Relaxed structures: Fd-3m MgAl2O4(100) on Pnma CaSnO3(010)

1 cell of MgAl2O4(100) on 1 of CaSnO3(010), with [01-1] along [001]; the film is strained by −0.3% and −3.3% in the plane and +2.0% along its normal. The learned potential PET-MAD placed the film on the substrate, for up to three pairs of terminations. DFT then relaxed up to 6 Å on each side of the interface, with the rest of the substrate held and the rest of the film rigid, and the same atoms of each slab alone.

The interface (18 Al, 10 Ca, 9 Mg, 66 O and 10 Sn atoms), relaxed in r2SCAN+rVV10:
113
Lattice="5.5101 0 0 0 5.6828 0 0 0 51.84" pbc="T T F"
O 3.226 2.615 6.798
O 5.038 5.455 6.8
Ca 2.883 0.353 6.988
Ca 5.385 3.196 6.988
O 1.038 1.751 8.364
O 1.718 4.591 8.365
Sn 0.018 0.011 8.756
Sn 2.738 2.852 8.755
O 3.804 1.102 9.177
O 4.463 3.944 9.177
O 0.571 0.222 10.73
Ca 5.439 2.531 10.744
O 2.184 3.063 10.73
Ca 2.826 5.372 10.744
O 3.842 1.141 12.273
O 4.423 3.982 12.273
Sn 0 0 12.698
Sn 2.755 2.841 12.698
O 1.087 1.7 13.124
O 1.668 4.542 13.124
Ca 2.678 0.306 14.67
O 3.325 2.624 14.67
Ca 0.077 3.147 14.67
O 4.94 5.465 14.67
O 1.087 1.7 16.216
O 1.668 4.542 16.216
Sn 0 0 16.641
Sn 2.755 2.841 16.641
O 3.842 1.141 17.067
O 4.423 3.982 17.067
O 0.57 0.218 18.613
Ca 5.433 2.535 18.613
O 2.185 3.059 18.613
Ca 2.832 5.377 18.613
O 3.866 1.153 20.147
O 4.428 3.99 20.134
Sn 2.774 2.851 20.56
Sn 0.003 5.668 20.595
O 1.125 1.68 21.043
O 1.691 4.548 20.952
Ca 2.66 0.368 22.513
O 3.41 2.602 22.522
Ca 0.151 3.069 22.62
O 4.896 5.471 22.578
O 1.613 4.51 23.779
O 1.317 1.547 24.239
Sn 2.847 3.123 24.379
Sn 5.484 5.567 24.561
O 4.729 3.674 24.9
O 3.763 0.778 25.154
Al 2.242 1.095 26.095
O 2.593 2.815 26.278
O 0.91 5.647 26.308
Mg 4.546 2.797 26.97
O 2.333 1.059 27.988
Al 0.866 5.482 28.165
O 4.96 1.171 28.277
O 2.263 4.35 28.312
O 4.952 4.252 28.284
Al 3.586 5.507 28.457
Mg 2.241 2.666 29.14
O 0.728 5.576 30.114
O 3.796 5.572 30.244
Al 5.028 1.316 30.262
Al 5.032 4.114 30.287
O 0.77 2.707 30.392
O 3.757 2.707 30.39
Mg 2.221 5.535 31.33
O 5.022 1.419 32.194
O 5.029 3.982 32.196
Al 0.893 2.7 32.331
Al 3.649 2.7 32.33
O 2.268 1.42 32.467
O 2.275 3.982 32.467
Mg 5.025 5.542 33.33
O 1.018 2.704 34.259
O 3.522 2.696 34.258
Al 2.269 1.28 34.387
Al 2.27 4.121 34.386
O 1.018 5.545 34.515
O 3.522 5.539 34.515
Mg 5.024 2.701 35.443
O 2.274 1.141 36.307
O 2.268 4.261 36.306
Al 0.894 5.542 36.442
Al 3.649 5.542 36.442
O 5.03 1.141 36.578
O 5.023 4.261 36.578
Mg 2.27 2.701 37.442
O 0.767 5.538 38.369
O 3.773 5.545 38.37
Al 5.025 1.28 38.498
Al 5.024 4.121 38.499
O 0.767 2.697 38.626
O 3.772 2.703 38.626
Mg 2.263 5.484 39.551
O 5.022 1.416 40.408
O 5.027 3.986 40.426
Al 0.902 2.687 40.547
Al 3.667 2.721 40.545
O 2.346 1.403 40.628
O 2.288 3.948 40.73
Mg 4.875 5.547 41.566
Al 2.316 1.214 42.446
O 1.004 2.58 42.395
O 3.502 2.646 42.703
O 0.959 5.646 42.669
Al 2.169 4.036 42.776
O 3.389 5.458 42.822
Mg 5.219 2.605 43.886
Al 0.469 5.5 44.395
O 1.147 3.946 44.486
O 5.321 1.158 45.075

The strained slab of Fd-3m MgAl2O4(100) alone (18 Al, 9 Mg and 36 O atoms), relaxed in r2SCAN+rVV10:
63
Lattice="5.5101 0 0 0 5.6828 0 0 0 33.6" pbc="T T F"
O 3.483 2.369 7.129
O 0.652 0.879 7.69
Al 2.209 1.531 7.727
Mg 4.91 2.462 8.34
O 2.179 4.399 9.395
Al 0.789 5.61 9.434
O 2.339 1.173 9.498
O 4.95 4.25 9.562
O 4.902 1.133 9.823
Al 3.557 5.483 9.807
Mg 2.278 2.829 10.559
O 0.732 5.516 11.5
O 3.755 5.464 11.61
Al 5.019 1.265 11.671
Al 5.048 4.087 11.658
O 0.779 2.686 11.776
O 3.764 2.692 11.795
Mg 2.207 5.528 12.728
O 5.025 1.404 13.585
O 5.032 3.967 13.587
Al 0.896 2.685 13.722
Al 3.651 2.685 13.721
O 2.27 1.404 13.858
O 2.277 3.967 13.858
Mg 5.027 5.527 14.721
O 1.02 2.689 15.65
O 3.524 2.681 15.649
Al 2.272 1.265 15.778
Al 2.273 4.106 15.777
O 1.02 5.529 15.906
O 3.524 5.523 15.906
Mg 5.026 2.686 16.834
O 2.277 1.125 17.698
O 2.27 4.246 17.697
Al 0.896 5.527 17.833
Al 3.651 5.527 17.834
O 5.032 1.125 17.969
O 5.025 4.246 17.97
Mg 2.272 2.686 18.833
O 0.769 5.522 19.76
O 3.775 5.53 19.761
Al 5.028 1.265 19.889
Al 5.027 4.106 19.89
O 0.769 2.682 20.017
O 3.775 2.688 20.017
Mg 2.266 5.469 20.942
O 5.025 1.401 21.799
O 5.03 3.971 21.818
Al 0.904 2.672 21.938
Al 3.67 2.706 21.936
O 2.349 1.387 22.019
O 2.29 3.933 22.122
Mg 4.877 5.532 22.957
Al 2.318 1.198 23.837
O 1.006 2.565 23.787
O 3.505 2.631 24.094
O 0.962 5.631 24.06
Al 2.172 4.021 24.167
O 3.392 5.443 24.213
Mg 5.221 2.59 25.277
Al 0.471 5.485 25.786
O 1.149 3.931 25.877
O 5.324 1.143 26.466

The interface (18 Al, 10 Ca, 9 Mg, 66 O and 10 Sn atoms), relaxed in r2SCAN+rVV10:
113
Lattice="5.5101 0 0 0 5.6828 0 0 0 51.84" pbc="T T F"
O 3.768 1.106 6.584
O 4.495 3.949 6.583
Sn 5.419 0.029 6.995
Sn 2.847 2.871 6.994
O 1.173 1.613 7.333
O 1.582 4.454 7.334
Ca 2.654 0.288 8.866
O 3.332 2.624 8.948
Ca 0.101 3.129 8.866
O 4.933 5.465 8.949
O 1.091 1.69 10.452
O 1.663 4.531 10.454
Sn 2.755 2.835 10.907
Sn 0 5.676 10.908
O 3.842 1.141 11.331
O 4.423 3.982 11.331
O 0.57 0.218 12.877
Ca 5.433 2.535 12.877
O 2.185 3.059 12.877
Ca 2.832 5.377 12.877
O 3.842 1.141 14.422
O 4.423 3.982 14.422
Sn 0 0 14.848
Sn 2.755 2.841 14.848
O 1.087 1.7 15.273
O 1.668 4.542 15.273
Ca 2.678 0.306 16.819
O 3.325 2.624 16.819
Ca 0.077 3.147 16.819
O 4.94 5.465 16.819
O 1.087 1.7 18.365
O 1.668 4.542 18.365
Sn 0 0 18.791
Sn 2.755 2.841 18.791
O 3.842 1.141 19.216
O 4.423 3.982 19.216
O 0.56 0.218 20.746
Ca 2.811 5.372 20.745
Ca 5.457 2.547 20.752
O 2.213 3.057 20.766
O 3.802 1.108 22.312
O 4.439 3.984 22.329
Sn 5.479 0.019 22.7
Sn 2.764 2.852 22.762
O 1.028 1.746 23.049
O 1.66 4.555 23.092
Ca 5.477 3.214 24.524
Ca 2.372 0.446 24.601
O 3.304 2.57 24.717
O 5.249 5.47 24.779
O 0.746 1.86 26.099
Al 4.989 0.707 26.282
O 3.314 0.264 26.586
Mg 2.257 2.08 27.241
O 5.094 0.636 28.199
O 4.947 3.896 28.218
Al 3.557 5.129 28.307
O 2.199 3.789 28.416
Al 0.8 5.018 28.644
O 2.152 0.688 28.677
Mg 5.065 2.281 29.311
O 3.505 5.047 30.319
O 1.012 5 30.443
Al 2.277 0.8 30.501
Al 2.304 3.611 30.481
O 1.015 2.222 30.616
O 3.559 2.214 30.584
Mg 4.976 5.048 31.553
O 2.288 0.931 32.406
O 2.295 3.494 32.407
Al 0.915 2.212 32.542
Al 3.67 2.212 32.542
O 5.044 0.931 32.678
O 5.051 3.493 32.678
Mg 2.291 5.054 33.542
O 0.788 2.208 34.469
O 3.794 2.215 34.47
Al 5.045 0.791 34.599
Al 5.046 3.633 34.598
O 0.788 5.05 34.726
O 3.794 5.056 34.726
Mg 2.29 2.212 35.654
O 5.05 0.652 36.519
O 5.043 3.772 36.517
Al 0.914 5.053 36.654
Al 3.67 5.053 36.653
O 2.296 0.652 36.79
O 2.289 3.772 36.79
Mg 5.046 2.212 37.654
O 3.543 5.049 38.581
O 1.039 5.057 38.582
Al 2.291 0.791 38.709
Al 2.29 3.633 38.71
O 1.038 2.215 38.838
O 3.543 2.209 38.838
Mg 5.039 4.996 39.763
O 2.288 0.927 40.62
O 2.293 3.497 40.638
O 5.122 0.914 40.84
Al 0.933 2.232 40.757
Al 3.678 2.199 40.759
O 5.064 3.459 40.942
Mg 2.14 5.059 41.777
O 3.78 2.091 42.607
Al 5.092 0.725 42.658
O 0.768 2.157 42.914
O 3.735 5.158 42.881
Al 4.945 3.547 42.988
O 0.655 4.97 43.033
Mg 2.485 2.117 44.097
Al 3.244 5.012 44.606
O 3.923 3.458 44.698
O 2.587 0.67 45.286
